Relaxed surfaces of Cu17Sn2 (R-3m)

Miller indices refer to the conventional cell with roughly a = 8.4 Å, c = 12.5 Å. A slab's termination, or an adsorbate's site, needn't be the most stable one. Unless it was free, the lattice is the bulk crystal's, which may come from another functional.

A (10-11) slab with F added as an adsorbate (68 Cu, 1 F and 8 Sn atoms), relaxed in r2SCAN with the first 39 atoms held:
77
Lattice="6.3383 0 0 1.7737 12.5519 0 0 0 26.737" pbc="T T F"
Cu 1.014 6.411 6.045
Cu 2.353 4.589 6.81
Cu 5.613 7.828 6.834
Sn 5.97 10.682 6.807
Cu 2.288 11.173 6.826
Cu 5.057 0.734 6.893
Sn 5.278 4.763 6.922
Cu 0.868 2.061 7.234
Cu 3.207 6.841 7.173
Cu 1.534 8.627 7.206
Cu 2.418 0.177 7.294
Cu 3.282 2.556 7.68
Cu 3.891 9.214 7.733
Cu 0.98 6.375 8.426
Cu 0.213 0.137 8.694
Cu 5.479 2.698 8.846
Cu 1.35 3.824 8.823
Cu 4.83 7.087 8.948
Cu 4.041 0.707 9.01
Cu 3.519 4.936 8.989
Cu 2.115 10.209 8.984
Cu 6.187 9.167 9.087
Cu 4.422 11.182 9.206
Cu 2.555 7.805 9.583
Cu 1.83 1.573 9.716
Cu 5.818 4.997 9.831
Cu 6.69 11.36 10.179
Cu 1.826 5.395 10.729
Cu 6.504 7.283 10.736
Cu 5.6 1.163 10.833
Cu 2.721 11.66 10.911
Cu 0.579 3.273 11.13
Cu 3.272 0.199 11.235
Cu 4.19 6.229 11.153
Sn 4.47 9.268 11.232
Cu 1.411 9.46 11.153
Sn 3.646 3.22 11.27
Cu 2.259 7.393 12.058
Cu 1.288 1.194 12.179
Sn 6.264 5.401 13.021
Cu 6.623 8.408 13.003
Sn 7.18 11.811 13.043
Cu 5.668 2.271 13.139
Cu 2.971 5.312 13.051
Cu 3.948 11.678 13.086
Cu 2.645 9.476 13.318
Cu 4.291 7.495 13.364
Cu 3.346 1.296 13.544
Cu 1.665 3.18 13.485
Cu 5.036 9.803 14.142
Cu 4.028 3.57 14.366
Cu 1.805 7.106 14.513
Cu 0.907 0.841 14.635
Cu 7.338 9.827 15.112
Cu 4.352 5.9 15.223
Cu 5.866 7.812 15.214
Cu 3.202 10.95 15.206
Cu 5.464 12.007 15.217
Cu 6.315 3.589 15.316
Cu 2.103 4.787 15.251
Cu 4.924 1.543 15.453
Cu 3.398 8.462 15.65
Cu 2.51 2.23 15.852
Cu 7.712 11.971 16.357
Cu 6.572 5.866 16.514
Cu 2.673 6.353 16.983
Cu 7.453 8.206 16.978
Cu 3.716 12.505 16.958
Cu 0.335 1.784 17.086
Sn 4.403 4.064 17.216
Sn 5.492 10.17 17.213
Cu 4.862 7.478 17.331
Cu 2.698 10.072 17.333
Cu 1.474 3.959 17.374
Cu 4.28 0.51 17.577
Cu 2.504 2.043 18.297
F 3.743 1.06 19.359

A (10-11) slab with F added as an adsorbate (68 Cu, 1 F and 8 Sn atoms), relaxed in r2SCAN with the first 39 atoms held:
77
Lattice="6.3383 0 0 1.7737 12.5519 0 0 0 26.737" pbc="T T F"
Cu 1.014 6.411 6.045
Cu 2.353 4.589 6.81
Cu 5.613 7.828 6.834
Sn 5.97 10.682 6.807
Cu 2.288 11.173 6.826
Cu 5.057 0.734 6.893
Sn 5.278 4.763 6.922
Cu 0.868 2.061 7.234
Cu 3.207 6.841 7.173
Cu 1.534 8.627 7.206
Cu 2.418 0.177 7.294
Cu 3.282 2.556 7.68
Cu 3.891 9.214 7.733
Cu 0.98 6.375 8.426
Cu 0.213 0.137 8.694
Cu 5.479 2.698 8.846
Cu 1.35 3.824 8.823
Cu 4.83 7.087 8.948
Cu 4.041 0.707 9.01
Cu 3.519 4.936 8.989
Cu 2.115 10.209 8.984
Cu 6.187 9.167 9.087
Cu 4.422 11.182 9.206
Cu 2.555 7.805 9.583
Cu 1.83 1.573 9.716
Cu 5.818 4.997 9.831
Cu 6.69 11.36 10.179
Cu 1.826 5.395 10.729
Cu 6.504 7.283 10.736
Cu 5.6 1.163 10.833
Cu 2.721 11.66 10.911
Cu 0.579 3.273 11.13
Cu 3.272 0.199 11.235
Cu 4.19 6.229 11.153
Sn 4.47 9.268 11.232
Cu 1.411 9.46 11.153
Sn 3.646 3.22 11.27
Cu 2.259 7.393 12.058
Cu 1.288 1.194 12.179
Sn 6.265 5.394 13.006
Cu 6.643 8.377 13.025
Sn 7.226 11.861 13.029
Cu 5.702 2.37 13.076
Cu 2.968 5.332 13.123
Cu 3.906 11.698 13.108
Cu 2.637 9.519 13.29
Cu 4.308 7.449 13.357
Cu 3.393 1.324 13.476
Cu 1.751 3.203 13.488
Cu 5.038 9.819 14.044
Cu 4.092 3.625 14.415
Cu 1.69 6.998 14.577
Cu 0.989 0.777 14.651
Cu 7.33 9.869 15.079
Cu 5.492 12.008 15.125
Cu 6.407 3.579 15.23
Cu 5.778 7.88 15.229
Cu 5.058 1.499 15.269
Cu 3.264 10.905 15.296
Cu 2.177 4.747 15.442
Cu 4.262 5.973 15.408
Cu 3.333 8.456 15.475
Cu 2.571 2.201 15.784
Cu 6.492 5.957 16.491
Cu 7.762 11.91 16.471
Cu 7.236 8.349 17.012
Cu 3.776 12.5 17.049
Cu 0.335 1.729 17.058
Cu 2.506 6.489 17.083
Sn 4.59 3.812 17.233
Sn 5.59 10.453 17.341
Cu 4.267 0.756 17.372
Cu 1.145 3.995 17.444
Cu 4.8 7.699 17.377
Cu 2.822 9.923 17.417
Cu 2.536 2.187 18.159
F 3.112 8.041 18.46

A (10-11) slab (68 Cu and 8 Sn atoms), relaxed in r2SCAN with the first 39 atoms held:
76
Lattice="6.3383 0 0 1.7737 12.5519 0 0 0 26.737" pbc="T T F"
Cu 1.014 6.411 6.045
Cu 2.353 4.589 6.81
Cu 5.613 7.828 6.834
Sn 5.97 10.682 6.807
Cu 2.288 11.173 6.826
Cu 5.057 0.734 6.893
Sn 5.278 4.763 6.922
Cu 0.868 2.061 7.234
Cu 3.207 6.841 7.173
Cu 1.534 8.627 7.206
Cu 2.418 0.177 7.294
Cu 3.282 2.556 7.68
Cu 3.891 9.214 7.733
Cu 0.98 6.375 8.426
Cu 0.213 0.137 8.694
Cu 5.479 2.698 8.846
Cu 1.35 3.824 8.823
Cu 4.83 7.087 8.948
Cu 4.041 0.707 9.01
Cu 3.519 4.936 8.989
Cu 2.115 10.209 8.984
Cu 6.187 9.167 9.087
Cu 4.422 11.182 9.206
Cu 2.555 7.805 9.583
Cu 1.83 1.573 9.716
Cu 5.818 4.997 9.831
Cu 6.69 11.36 10.179
Cu 1.826 5.395 10.729
Cu 6.504 7.283 10.736
Cu 5.6 1.163 10.833
Cu 2.721 11.66 10.911
Cu 0.579 3.273 11.13
Cu 3.272 0.199 11.235
Cu 4.19 6.229 11.153
Sn 4.47 9.268 11.232
Cu 1.411 9.46 11.153
Sn 3.646 3.22 11.27
Cu 2.259 7.393 12.058
Cu 1.288 1.194 12.179
Sn 6.254 5.389 12.987
Cu 6.617 8.384 13.005
Sn 7.213 11.898 13.023
Cu 5.703 2.357 13.084
Cu 2.971 5.321 13.111
Cu 3.911 11.684 13.088
Cu 2.61 9.48 13.323
Cu 4.286 7.436 13.404
Cu 3.384 1.309 13.496
Cu 1.737 3.196 13.499
Cu 4.985 9.789 14.056
Cu 4.087 3.605 14.402
Cu 1.727 7.015 14.523
Cu 0.994 0.791 14.652
Cu 7.25 9.959 15.031
Cu 6.389 3.646 15.242
Cu 5.848 7.888 15.227
Cu 5.482 11.976 15.153
Cu 5.056 1.503 15.285
Cu 3.215 10.932 15.253
Cu 2.211 4.761 15.424
Cu 4.413 5.899 15.4
Cu 3.337 8.457 15.546
Cu 2.572 2.217 15.799
Cu 7.776 11.917 16.512
Cu 6.611 6.036 16.552
Cu 2.679 6.538 17.004
Cu 7.461 8.414 16.952
Cu 3.79 12.51 17.032
Cu 0.341 1.737 17.065
Sn 4.595 3.804 17.266
Cu 4.835 7.852 17.346
Cu 4.274 0.751 17.393
Cu 1.179 3.996 17.427
Cu 3.027 9.971 17.412
Sn 5.68 10.45 17.425
Cu 2.542 2.182 18.178

A (10-11) slab (34 Cu and 4 Sn atoms), relaxed in r2SCAN with the first 13 atoms held:
38
Lattice="6.3383 0 0 -0.8868 6.2759 0 0 0 25.7771" pbc="T T F"
Cu 0.76 1.003 11.176
Cu 4.565 5.383 11.176
Cu 3.091 0.06 11.449
Sn 2.694 3.165 11.411
Cu 5.825 3.207 11.449
Cu 5.008 1.155 12.409
Cu 0.587 2.251 13.368
Sn 0.097 5.421 13.406
Cu 3.305 5.379 13.368
Cu 2.918 1.308 13.641
Cu 4.565 3.204 13.641
Cu 2.204 3.591 14.553
Cu 5.358 0.852 14.914
Cu 1.383 1.185 7.185
Cu 4.472 4.741 7.185
Sn 0.959 4.672 7.316
Cu 3.936 0.48 7.528
Cu 5.527 2.311 7.528
Cu 3.077 2.832 7.989
Cu 6.211 0.111 8.791
Cu 2.341 0.822 9.302
Cu 0.85 2.72 9.298
Cu 4.965 3.843 9.302
Cu 2.877 5.054 9.298
Cu 4.629 1.485 9.946
Cu 0.56 5.019 10.235
Cu -0.122 3.498 15.482
Cu 1.971 5.908 15.482
Cu 1.374 1.571 15.556
Cu 4.088 4.695 15.556
Cu 3.77 2.231 16.114
Cu -0.349 5.809 16.538
Cu -0.214 1.81 17.369
Cu 3.63 6.234 17.369
Sn 1.769 3.969 17.531
Cu 2.211 0.794 17.655
Cu 4.975 3.975 17.655
Cu 3.976 2.052 18.565

A (11-20) slab (51 Cu and 6 Sn atoms), relaxed in r2SCAN with the first 19 atoms held:
57
Lattice="6.3383 0 0 1.7737 9.4045 0 0 0 25.4939" pbc="T T F"
Cu 1.26 1.449 11.297
Sn 4.468 1.506 11.297
Cu 6.432 3.783 11.297
Cu 4.056 4.702 11.297
Cu 1.68 5.622 11.297
Sn 3.644 7.899 11.297
Cu 6.852 7.955 11.297
Cu 2.534 3.282 12.552
Cu 5.578 6.123 12.552
Cu 0 0 12.942
Cu 2.361 0.894 13.368
Cu 0.443 2.351 13.375
Cu 4.864 3.808 13.381
Cu 3.248 5.597 13.381
Cu 1.33 7.053 13.375
Cu 5.751 8.51 13.368
Cu 0.887 4.702 13.808
Cu 4.691 1.421 14.197
Cu 3.421 7.984 14.197
Cu 3.169 0 7.041
Cu 6.304 3.407 7.131
Cu 1.808 5.998 7.131
Cu 0.821 0.921 7.343
Sn 2.687 3.102 7.321
Sn 5.425 6.303 7.321
Cu 7.291 8.484 7.343
Cu 4.786 1.449 8.093
Cu 3.326 7.956 8.093
Cu 0.887 4.702 9.012
Cu 4.833 3.799 9.073
Cu 3.279 5.605 9.073
Cu 2.438 0.935 9.206
Cu 5.674 8.469 9.206
Cu 6.739 2.352 9.269
Cu 1.373 7.053 9.269
Cu 0 0 9.646
Cu 2.561 3.267 10.078
Cu 5.551 6.137 10.078
Sn 2.754 3.175 15.2
Sn 5.358 6.23 15.2
Cu 0.791 0.943 15.412
Cu 7.321 8.461 15.412
Cu 3.169 0 15.494
Cu 5.913 3.263 15.503
Cu 2.199 6.142 15.503
Cu 4.55 1.585 16.838
Cu 3.562 7.819 16.838
Cu 0.887 4.702 17.082
Cu 0 0 17.564
Cu 2.268 0.782 17.573
Cu 0.453 2.348 17.58
Cu 7.658 7.057 17.58
Cu 5.844 8.623 17.573
Cu 4.97 3.915 17.666
Cu 3.142 5.489 17.666
Cu 2.722 3.123 17.797
Cu 5.39 6.282 17.797

A (0001) slab (51 Cu and 6 Sn atoms), relaxed in r2SCAN with the first 19 atoms held:
57
Lattice="8.313 0 0 -4.1565 7.1993 0 0 0 25.5668" pbc="T T F"
Sn 0 4.8 11.28
Cu 2.511 0 11.362
Cu 5.802 0 11.362
Cu -1.256 2.175 11.362
Cu 1.256 2.175 11.362
Sn 4.157 2.4 11.443
Cu -2.901 5.024 11.362
Cu 2.901 5.024 11.362
Cu 0 0 12.576
Cu 4.157 0.008 13.282
Cu 2.085 3.596 13.282
Cu 6.228 3.596 13.282
Cu 0 2.4 13.432
Cu -2.078 5.999 13.432
Cu 2.078 5.999 13.432
Cu 2.085 1.204 13.581
Cu 6.228 1.204 13.581
Cu 4.157 4.792 13.581
Cu 0 4.8 14.287
Sn 0 4.8 7.04
Sn 0 0 7.239
Cu 2.881 0.051 7.272
Cu 5.432 0.051 7.272
Cu 1.485 2.47 7.272
Cu 6.828 2.47 7.272
Cu 2.76 4.679 7.272
Cu 5.553 4.679 7.272
Cu 4.157 2.4 7.733
Cu 1.795 1.036 9.169
Cu 6.518 1.036 9.169
Cu 4.157 5.127 9.169
Cu 0 2.917 9.279
Cu -1.631 5.741 9.279
Cu 1.631 5.741 9.279
Cu 4.157 0.489 9.428
Cu 2.501 3.355 9.428
Cu 5.812 3.355 9.428
Cu 0 0 10.279
Sn 4.157 2.4 15.088
Cu -1.257 2.665 15.494
Cu 1.257 2.665 15.494
Cu -2.477 4.778 15.494
Cu 2.477 4.778 15.494
Cu -1.22 6.956 15.494
Cu 1.22 6.956 15.494
Sn 0 0 15.811
Cu 0 4.8 16.781
Cu 2.107 1.216 17.333
Cu 6.206 1.216 17.333
Cu 4.157 4.767 17.333
Cu 0 2.356 17.581
Cu -2.116 6.021 17.581
Cu 2.116 6.021 17.581
Cu -2.049 3.617 17.679
Cu 2.049 3.617 17.679
Cu 0 7.166 17.679
Cu 4.157 2.4 17.819

A (01-12) slab (51 Cu and 6 Sn atoms), relaxed in r2SCAN with the first 19 atoms held:
57
Lattice="6.3383 0 0 0 8.313 0 0 0 27.5411" pbc="T T F"
Cu 5.008 2.078 11.842
Cu 5.008 6.235 11.842
Sn 2.694 4.157 12.688
Cu 5.825 4.157 12.744
Cu 2.918 1.256 12.773
Cu 2.918 7.057 12.773
Cu 5.358 0 13.274
Cu 0.587 2.085 13.299
Cu 0.587 6.228 13.299
Cu 1.395 0 14.193
Cu 4.565 2.511 14.193
Cu 4.565 5.802 14.193
Cu 3.771 0 15.113
Cu 2.204 2.085 15.088
Cu 2.204 6.228 15.088
Cu 6.211 1.256 15.614
Cu 3.305 4.157 15.643
Cu 6.211 7.057 15.614
Sn 0.097 4.157 15.699
Cu 5.901 2.215 7.161
Cu 5.901 6.098 7.161
Cu 0.325 0 7.872
Sn 3.362 0 8.256
Cu 3.92 2.912 8.264
Cu 3.92 5.401 8.264
Cu 1.493 2.015 8.552
Cu 1.493 6.298 8.552
Cu 6.209 4.157 8.655
Cu 2.236 4.157 9.416
Cu 5.519 1.506 9.473
Cu 5.519 6.807 9.473
Cu 3.046 2.071 10.41
Cu 3.046 6.242 10.41
Cu 4.597 4.157 10.491
Cu 0.735 2.914 10.887
Cu 0.735 5.399 10.887
Cu 4.164 0 10.952
Sn 0.969 0 11.09
Cu 4.12 2.081 16.556
Cu 4.12 6.232 16.556
Sn 1.843 0 17.297
Cu 4.933 0 17.441
Cu 2.008 2.918 17.486
Cu 2.008 5.395 17.486
Cu 4.584 4.157 17.913
Cu 6.071 2.067 18.014
Cu 6.071 6.246 18.014
Cu 3.607 1.652 18.903
Cu 3.607 6.661 18.903
Cu 0.577 4.157 19.086
Cu 2.938 4.157 19.645
Cu 1.343 1.911 19.81
Cu 1.343 6.402 19.81
Sn 5.617 0 20.129
Cu 5.172 2.911 20.16
Cu 5.172 5.402 20.16
Cu 2.768 0 20.423

A (10-10) slab (85 Cu and 10 Sn atoms), relaxed in r2SCAN with the first 29 atoms held:
95
Lattice="8.313 0 0 0 12.4197 0 0 0 26.2788" pbc="T T F"
Cu 2.901 8.28 10.965
Cu 5.412 8.28 10.965
Cu 2.085 2.219 11.943
Cu 6.228 2.219 11.943
Cu 2.072 6.06 11.936
Cu 6.241 6.06 11.936
Cu 2.078 10.35 11.94
Cu 6.235 10.35 11.94
Cu 1.256 0 12.914
Cu 7.057 0 12.914
Sn 4.157 0.082 13.139
Cu 0 2.07 13.139
Sn 4.157 4.058 13.139
Cu 0 6.359 13.132
Cu 4.157 7.065 13.139
Cu 1.645 8.28 13.139
Cu 6.668 8.28 13.139
Cu 4.157 9.494 13.139
Cu 0 10.2 13.147
Cu 1.256 4.14 13.364
Cu 7.057 4.14 13.364
Cu 2.085 1.921 14.336
Cu 6.228 1.921 14.336
Cu 2.078 6.21 14.339
Cu 6.235 6.21 14.339
Cu 2.072 10.499 14.343
Cu 6.241 10.499 14.343
Cu 2.901 8.28 15.314
Cu 5.412 8.28 15.314
Cu 5.985 6.182 7.23
Cu 0.008 10.325 7.774
Cu 1.331 8.267 8.012
Cu 6.986 8.28 7.966
Cu 2.847 10.42 7.963
Cu 5.442 10.387 8.01
Cu 8.31 6.199 8.082
Cu 8.304 2.028 8.259
Sn 4.101 8.06 8.323
Sn 4.163 0.278 8.397
Cu 6.906 4.167 8.432
Cu 4.184 2.981 8.541
Cu 1.279 4.153 8.547
Cu 4.149 5.341 8.551
Cu 1.214 12.239 8.75
Cu 7.082 12.218 8.763
Cu 2.121 1.986 9.373
Cu 6.215 1.985 9.399
Cu 2.049 6.357 9.412
Cu 6.348 6.362 9.552
Cu 1.396 9.945 9.738
Cu 6.945 9.905 9.745
Cu 4.155 10.369 10.338
Cu 2.857 4.125 10.456
Cu 5.448 4.118 10.486
Cu 0.013 1.388 10.652
Cu 4.155 1.938 10.792
Cu 4.156 6.207 10.788
Cu 2.622 12.386 10.774
Cu 5.683 12.386 10.783
Sn 8.283 4.209 10.913
Sn 0.035 7.892 10.862
Cu 8.31 11.469 10.983
Cu 8.31 5.091 15.296
Sn 0.035 8.668 15.417
Sn 8.283 12.35 15.365
Cu 4.155 2.202 15.487
Cu 2.622 4.174 15.505
Cu 5.683 4.174 15.496
Cu 4.156 10.352 15.491
Cu 0.013 2.751 15.626
Cu 2.857 0.014 15.823
Cu 5.448 0.022 15.793
Cu 4.155 6.19 15.941
Cu 1.396 6.614 16.54
Cu 6.945 6.654 16.534
Cu 6.348 10.198 16.727
Cu 2.121 2.154 16.905
Cu 6.215 2.155 16.88
Cu 2.049 10.203 16.867
Cu 1.214 4.32 17.528
Cu 7.082 4.341 17.516
Cu 4.184 1.159 17.738
Cu 4.149 11.219 17.728
Cu 1.279 12.407 17.731
Cu 6.906 12.393 17.847
Sn 4.163 3.861 17.882
Cu 8.304 2.112 18.019
Sn 4.101 8.5 17.955
Cu 8.31 10.36 18.197
Cu 2.847 6.14 18.316
Cu 5.442 6.173 18.268
Cu 1.331 8.293 18.267
Cu 6.986 8.279 18.313
Cu 0.008 6.234 18.504
Cu 5.985 10.377 19.049

A (01-11) slab (85 Cu and 10 Sn atoms), relaxed in r2SCAN with the first 31 atoms held:
95
Lattice="8.313 0 0 -4.1565 14.3554 0 0 0 24.5794" pbc="T T F"
Sn 4.157 6.031 10.295
Cu -2.085 13.269 10.326
Cu 2.085 13.269 10.326
Cu -1.256 5.847 10.449
Cu 1.256 5.847 10.449
Cu 0 11.796 10.863
Cu 4.157 12.41 11.211
Cu 0 7.751 11.292
Cu 4.157 3.091 11.374
Cu 0 3.706 11.721
Cu -1.256 9.654 12.136
Cu 1.256 9.654 12.136
Cu 2.085 2.233 12.259
Cu 6.228 2.233 12.259
Cu 2.511 4.756 12.33
Cu 5.802 4.756 12.33
Sn 4.157 9.471 12.289
Cu -2.078 11.934 12.33
Cu 2.078 11.934 12.33
Sn 4.157 0.042 12.371
Cu -2.085 7.28 12.402
Cu 2.085 7.28 12.402
Cu -2.901 14.214 12.525
Cu 2.901 14.214 12.525
Cu 0 5.807 12.94
Cu 4.157 6.422 13.287
Cu 0 1.762 13.368
Cu 0 11.458 13.45
Cu 4.157 12.072 13.797
Cu 1.256 3.666 14.212
Cu 7.057 3.666 14.212
Cu 4.157 5.309 7.224
Cu 0 1.28 7.918
Cu 4.157 1.286 7.875
Cu 2.056 2.484 8.022
Cu 6.257 2.484 8.022
Cu 2.914 7.205 8.108
Cu 5.399 7.205 8.108
Cu -1.716 9.342 8.136
Cu 1.716 9.342 8.136
Cu -2.175 14.267 8.119
Cu 2.175 14.267 8.119
Cu 1.969 4.969 8.204
Cu 6.344 4.969 8.204
Sn 0 7.099 8.28
Sn 4.157 12.222 8.378
Cu -1.261 11.709 8.543
Cu 1.261 11.709 8.543
Cu 4.157 9.313 8.722
Cu 4.157 3.552 8.861
Cu 0 3.672 8.89
Cu 0 13.656 9.138
Cu 0 9.706 9.767
Cu 2.905 1.259 10.074
Cu 5.408 1.259 10.074
Cu 2.041 3.564 10.209
Cu 6.272 3.564 10.209
Cu -2.268 8.258 10.221
Cu 2.268 8.258 10.221
Cu -2.647 10.685 10.217
Cu 2.647 10.685 10.217
Sn 0 1.158 10.523
Sn 0 8.364 14.145
Sn 4.157 3.567 14.242
Cu 2.26 1.211 14.393
Cu 6.053 1.211 14.393
Cu 2.038 5.968 14.447
Cu 6.275 5.968 14.447
Cu -2.077 10.63 14.363
Cu 2.077 10.63 14.363
Cu -1.495 13.173 14.45
Cu 1.495 13.173 14.45
Cu 2.902 8.287 14.567
Cu 5.411 8.287 14.567
Cu 4.157 14.167 14.902
Cu 4.157 10.24 15.552
Cu 0 5.839 15.797
Cu 4.157 5.893 15.833
Cu 4.157 0.213 15.936
Cu -2.9 12.202 16.132
Cu 2.9 12.202 16.132
Sn 0 11.645 16.293
Cu 2.933 2.371 16.367
Cu 5.38 2.371 16.367
Sn 0 2.465 16.388
Cu 2.029 4.582 16.421
Cu 6.284 4.582 16.421
Cu 1.717 0.23 16.525
Cu 6.596 0.23 16.525
Cu 2.051 7.06 16.607
Cu 6.262 7.06 16.607
Cu -1.99 9.62 16.557
Cu 1.99 9.62 16.557
Cu 0 8.265 16.745
Cu 4.157 8.214 16.75

A (02-21) slab (51 Cu and 6 Sn atoms), relaxed in r2SCAN with the first 22 atoms held:
57
Lattice="8.313 0 0 -4.1565 8.6205 0 0 0 24.4588" pbc="T T F"
Sn 0 4.055 10.404
Cu 2.901 3.914 10.597
Cu 5.412 3.914 10.597
Cu 2.078 1.654 10.958
Cu 6.235 1.654 10.958
Cu 4.157 5.964 10.958
Cu -2.901 8.015 11.318
Cu 2.901 8.015 11.318
Sn 0 7.874 11.511
Cu -2.072 5.775 12.148
Cu 2.072 5.775 12.148
Cu 0 1.461 12.159
Cu 4.157 2.142 12.348
Cu 1.645 3.308 12.686
Cu 6.668 3.308 12.686
Cu 4.157 4.475 13.024
Cu 2.072 0.842 13.224
Cu 6.241 0.842 13.224
Cu 0 5.155 13.214
Sn 4.157 7.363 13.861
Cu -1.256 7.222 14.055
Cu 1.256 7.222 14.055
Cu 1.176 0.47 7.528
Cu 7.137 0.47 7.528
Cu 0 2.626 7.475
Cu -2.47 6.722 7.576
Cu 2.47 6.722 7.576
Cu -1.269 4.634 8.031
Cu 1.269 4.634 8.031
Sn 4.157 4.528 8.172
Cu 0 6.749 8.203
Cu 2.139 2.435 8.597
Cu 6.174 2.435 8.597
Cu 4.157 7.533 9.103
Cu -1.384 8.563 9.203
Cu 1.384 8.563 9.203
Cu 0 1.303 9.627
Cu 4.157 1.905 9.753
Cu -1.884 6.213 9.827
Cu 1.884 6.213 9.827
Cu 4.157 0.669 14.399
Cu -2.197 5.02 14.429
Cu 2.197 5.02 14.429
Cu 2.899 2.718 14.677
Cu 5.414 2.718 14.677
Sn 0 2.317 15.044
Cu 2.027 0.428 15.727
Cu 6.286 0.428 15.727
Cu 0 5.382 15.675
Cu 4.157 4.735 15.93
Cu -2.168 6.497 16.311
Cu 2.168 6.497 16.311
Cu 0 7.786 16.283
Cu 4.157 7.867 16.391
Cu -1.826 3.913 16.508
Cu 1.826 3.913 16.508
Sn 4.157 1.923 16.931

A (21-31) slab (68 Cu and 8 Sn atoms), relaxed in r2SCAN with the first 31 atoms held:
76
Lattice="6.3383 0 0 2.6605 14.7063 0 0 0 25.5823" pbc="T T F"
Cu 4.056 3.336 10.717
Cu 2.217 10.689 10.717
Cu 1.68 4.218 10.977
Cu 2.66 13.067 10.966
Cu 6.638 12.088 11.123
Cu 2.534 1.618 11.52
Sn 3.644 6.402 11.621
Cu 6.852 6.456 11.637
Cu 5.021 13.804 11.628
Cu 4.307 11.349 11.769
Cu 0.443 0.493 12.046
Cu 5.578 4.343 12.323
Cu 4.864 1.889 12.464
Cu 3.034 9.237 12.456
Sn 6.241 9.29 12.472
Cu 7.352 14.074 12.572
Cu 3.248 3.604 12.97
Cu 0.887 2.626 13.126
Cu 8.205 11.475 13.115
Cu 1.33 5.004 13.375
Cu 5.83 12.357 13.375
Cu 1.774 7.381 13.625
Cu 3.454 13.239 13.635
Cu 5.751 6.403 13.781
Cu 4.307 10.639 14.178
Sn 2.757 0.717 14.279
Cu 5.965 0.771 14.295
Cu 4.135 8.119 14.286
Cu 3.421 5.664 14.427
Cu 2.217 9.514 14.704
Cu 7.352 13.364 14.981
Cu 1.812 5.988 7.181
Sn 5.416 6.114 7.443
Cu 4.938 9.058 7.982
Cu 7.291 8.15 8.071
Cu 0.356 1.531 8.177
Cu 0.879 3.951 8.438
Cu 4.916 3.037 8.528
Cu 2.595 9.899 8.495
Cu 3.332 7.398 8.679
Cu 3.285 4.788 8.783
Cu 7.814 12.238 8.98
Cu 2.515 2.304 9.121
Sn 4.474 11.993 9.072
Cu 1.384 6.125 9.466
Cu 6.512 10.134 9.468
Cu 1.427 0.101 9.715
Sn 4.499 0.312 9.789
Cu 5.685 7.56 9.836
Cu 5.566 5.053 9.959
Cu 4.192 9.332 10.308
Cu 6.482 2.407 10.469
Cu 1.754 8.315 10.5
Sn 5.329 3.671 14.884
Cu 2.202 3.55 15.201
Cu 6.444 8.423 15.178
Cu 6.645 10.932 15.31
Cu 7.255 5.723 15.728
Cu 2.649 11.685 15.722
Cu 4.937 12.608 15.667
Cu 4.946 6.626 16.029
Cu 2.515 7.488 16.099
Cu 3.049 14.071 16.123
Cu 0.788 1.794 16.34
Cu 4.82 0.92 16.419
Cu 2.608 0.045 16.764
Sn 4.492 9.796 16.782
Cu 3.471 4.906 16.995
Cu 8.028 9.616 17.001
Cu 3.034 2.403 17.176
Cu 5.288 3.148 17.414
Cu 1.214 3.969 17.458
Cu 6.367 7.895 17.551
Cu 5.728 5.505 17.971
Cu 1.733 6.282 18.045
Cu 3.953 7.314 18.05
